Relaxed structures: P-3m1 SrMg2Sb2(0001) on Fm-3m BaO(100)

5 cells of SrMg2Sb2(0001) on 6 of BaO(100), with [1-100] along [011]; the film is strained by −0.7% and −4.4% in the plane and +1.7% along its normal. The learned potential PET-MAD placed the film on the substrate, for up to three pairs of terminations. DFT then relaxed up to 6 Å on each side of the interface, with the rest of the substrate held and the rest of the film rigid, and the same atoms of each slab alone.

The interface (42 Ba, 30 Mg, 42 O, 30 Sb and 15 Sr atoms), relaxed in r2SCAN+rVV10:
159
Lattice="-7.8013 0 0 -3.9007 -11.702 0 0 0 53.76" pbc="T T F"
Ba -7.802 -7.803 6.539
Ba -3.901 -7.803 6.539
Ba -7.802 -3.902 6.539
Ba -3.901 -3.902 6.539
Ba -3.901 -0.001 6.539
Ba 0 -0.001 6.539
O -9.757 -9.76 6.677
O -5.856 -9.76 6.677
O -5.856 -5.859 6.677
O -1.955 -5.859 6.677
O -5.856 -1.959 6.677
O -1.955 -1.959 6.677
O -7.809 -11.698 9.21
O -3.908 -11.698 9.21
O -7.809 -7.797 9.21
O -3.908 -7.797 9.21
O -7.809 -3.897 9.21
O -3.908 -3.897 9.21
Ba -9.749 -9.748 9.268
Ba -5.848 -9.748 9.268
Ba -9.749 -5.847 9.268
Ba -5.848 -5.847 9.268
Ba -5.848 -1.947 9.268
Ba -1.947 -1.947 9.268
O -9.752 -9.752 12.049
O -5.851 -9.752 12.049
Ba -7.801 -7.801 12.049
Ba -3.901 -7.801 12.049
O -5.851 -5.851 12.049
O -1.95 -5.851 12.049
Ba -7.801 -3.901 12.049
Ba -3.901 -3.901 12.049
O -5.851 -1.95 12.049
O -1.95 -1.95 12.049
Ba -3.901 0 12.049
Ba 0 0 12.049
Ba -9.752 -9.752 14.807
Ba -5.851 -9.752 14.807
O -7.801 -7.801 14.807
O -3.901 -7.801 14.807
Ba -5.851 -5.851 14.807
Ba -1.95 -5.851 14.807
O -7.801 -3.901 14.807
O -3.901 -3.901 14.807
Ba -5.851 -1.95 14.807
Ba -1.95 -1.95 14.807
O -3.901 0 14.807
O 0 0 14.807
O -9.752 -9.752 17.565
O -5.851 -9.752 17.565
Ba -7.801 -7.801 17.565
Ba -3.901 -7.801 17.565
O -5.851 -5.851 17.565
O -1.95 -5.851 17.565
Ba -7.801 -3.901 17.565
Ba -3.901 -3.901 17.565
O -5.851 -1.95 17.565
O -1.95 -1.95 17.565
Ba -3.901 0 17.565
Ba 0 0 17.565
O -7.883 -11.699 20.317
Ba -9.745 -9.774 20.348
Ba -5.8 -9.795 20.265
O -7.861 -7.751 20.33
O -3.958 -3.947 20.337
Ba -1.89 -1.913 20.267
O -7.702 -0.001 20.329
O -3.846 -7.767 20.381
Ba -5.84 -5.88 20.364
Ba -1.942 -5.823 20.366
O -7.746 -3.935 20.386
Ba -5.837 -1.927 20.353
O -5.877 -9.797 22.709
O -1.979 -1.87 22.711
Ba -7.74 -7.975 23.04
Ba -3.81 -3.709 23.049
Ba -7.701 -11.69 23.132
Ba -3.873 -7.835 23.115
Ba -7.742 -3.889 23.119
O -5.928 -6.154 23.318
O -2.01 -5.549 23.313
Ba -0.076 -0.006 23.293
O -9.748 -9.732 23.366
O -5.841 -1.97 23.364
Mg -5.961 -6.441 25.32
Mg -2.055 -5.274 25.316
Mg -9.741 -9.557 25.396
Mg -5.836 -2.151 25.395
Sb -4.596 -9.248 26.315
Sb -8.494 -2.474 26.312
Mg -1.907 -0.011 26.33
Sb -8.401 -7.211 26.475
Sb -4.499 -4.503 26.469
Sb -4.582 -0.004 26.616
Sr -3.277 -7.021 28.486
Sr -7.176 -4.694 28.487
Sr -7.144 -9.322 28.6
Sr -3.244 -2.394 28.599
Sr -7.116 -0.006 28.608
Sb -9.77 -9.369 30.605
Sb -5.869 -7.028 30.605
Sb -1.968 -4.688 30.605
Sb -5.869 -2.348 30.605
Sb -1.969 -0.007 30.605
Mg -4.598 -9.369 31.541
Mg -8.499 -7.028 31.541
Mg -4.598 -4.688 31.541
Mg -8.499 -2.348 31.541
Mg -4.598 -0.007 31.541
Mg -9.739 -9.37 33.518
Mg -5.838 -7.029 33.518
Mg -1.937 -4.689 33.518
Mg -5.838 -2.348 33.518
Mg -1.937 -0.008 33.518
Sb -4.567 -9.37 34.455
Sb -8.468 -7.029 34.455
Sb -4.567 -4.689 34.455
Sb -8.468 -2.348 34.455
Sb -4.567 -0.008 34.455
Sr -7.168 -9.37 36.508
Sr -3.268 -7.03 36.508
Sr -7.168 -4.689 36.508
Sr -3.268 -2.349 36.508
Sr -7.168 -0.009 36.508
Sb -9.77 -9.369 38.561
Sb -5.869 -7.028 38.561
Sb -1.968 -4.688 38.561
Sb -5.869 -2.348 38.561
Sb -1.969 -0.007 38.561
Mg -4.598 -9.369 39.498
Mg -8.499 -7.028 39.498
Mg -4.598 -4.688 39.498
Mg -8.499 -2.348 39.498
Mg -4.598 -0.007 39.498
Mg -9.739 -9.37 41.474
Mg -5.838 -7.029 41.474
Mg -1.937 -4.689 41.474
Mg -5.838 -2.348 41.474
Mg -1.937 -0.008 41.474
Sb -4.567 -9.37 42.412
Sb -8.468 -7.029 42.412
Sb -4.567 -4.689 42.412
Sb -8.468 -2.348 42.412
Sb -4.567 -0.008 42.412
Sr -7.186 -9.371 44.451
Sr -3.286 -7.03 44.451
Sr -7.186 -4.69 44.451
Sr -3.286 -2.35 44.451
Sr -7.186 -0.009 44.451
Sb -9.795 -9.372 46.588
Sb -5.894 -7.032 46.588
Sb -1.993 -4.691 46.588
Sb -5.894 -2.351 46.588
Sb -1.993 -0.01 46.588
Mg -4.631 -9.37 47.235
Mg -8.531 -7.029 47.235
Mg -4.631 -4.689 47.235
Mg -8.531 -2.349 47.235
Mg -4.631 -0.008 47.235

The strained slab of P-3m1 SrMg2Sb2(0001) alone (30 Mg, 30 Sb and 15 Sr atoms), relaxed in r2SCAN+rVV10:
75
Lattice="-7.8013 0 0 -3.9007 -11.702 0 0 0 34.56" pbc="T T F"
Mg -9.657 -9.366 6.551
Mg -5.755 -7.025 6.55
Mg -1.856 -4.685 6.552
Mg -5.758 -2.345 6.553
Mg -1.855 -0.004 6.552
Sb -4.489 -9.366 7.208
Sb -8.39 -7.026 7.2
Sb -4.489 -4.686 7.206
Sb -8.393 -2.347 7.207
Sb -4.491 -0.006 7.201
Sr -7.093 -9.369 9.339
Sr -3.19 -7.028 9.341
Sr -7.091 -4.688 9.339
Sr -3.19 -2.347 9.339
Sr -7.09 -0.007 9.34
Sb -9.714 -9.368 11.379
Sb -5.813 -7.028 11.379
Sb -1.913 -4.688 11.379
Sb -5.813 -2.347 11.379
Sb -1.913 -0.007 11.379
Mg -4.542 -9.368 12.315
Mg -8.443 -7.028 12.315
Mg -4.542 -4.688 12.315
Mg -8.443 -2.347 12.315
Mg -4.542 -0.007 12.315
Mg -9.683 -9.369 14.292
Mg -5.782 -7.029 14.292
Mg -1.881 -4.688 14.292
Mg -5.782 -2.348 14.292
Mg -1.881 -0.007 14.292
Sb -4.511 -9.369 15.229
Sb -8.412 -7.029 15.229
Sb -4.511 -4.688 15.229
Sb -8.412 -2.348 15.229
Sb -4.511 -0.007 15.229
Sr -7.112 -9.37 17.282
Sr -3.212 -7.029 17.282
Sr -7.112 -4.689 17.282
Sr -3.212 -2.349 17.282
Sr -7.112 -0.008 17.282
Sb -9.714 -9.368 19.335
Sb -5.813 -7.028 19.335
Sb -1.913 -4.688 19.335
Sb -5.813 -2.347 19.335
Sb -1.913 -0.007 19.335
Mg -4.542 -9.368 20.272
Mg -8.443 -7.028 20.272
Mg -4.542 -4.688 20.272
Mg -8.443 -2.347 20.272
Mg -4.542 -0.007 20.272
Mg -9.683 -9.369 22.249
Mg -5.782 -7.029 22.249
Mg -1.881 -4.688 22.249
Mg -5.782 -2.348 22.249
Mg -1.881 -0.007 22.249
Sb -4.511 -9.369 23.186
Sb -8.412 -7.029 23.186
Sb -4.511 -4.688 23.186
Sb -8.412 -2.348 23.186
Sb -4.511 -0.007 23.186
Sr -7.13 -9.37 25.225
Sr -3.23 -7.03 25.225
Sr -7.13 -4.69 25.225
Sr -3.23 -2.349 25.225
Sr -7.13 -0.009 25.225
Sb -9.739 -9.371 27.362
Sb -5.838 -7.031 27.362
Sb -1.937 -4.691 27.362
Sb -5.838 -2.35 27.362
Sb -1.937 -0.01 27.362
Mg -4.575 -9.369 28.009
Mg -8.475 -7.029 28.009
Mg -4.575 -4.689 28.009
Mg -8.475 -2.348 28.009
Mg -4.575 -0.008 28.009
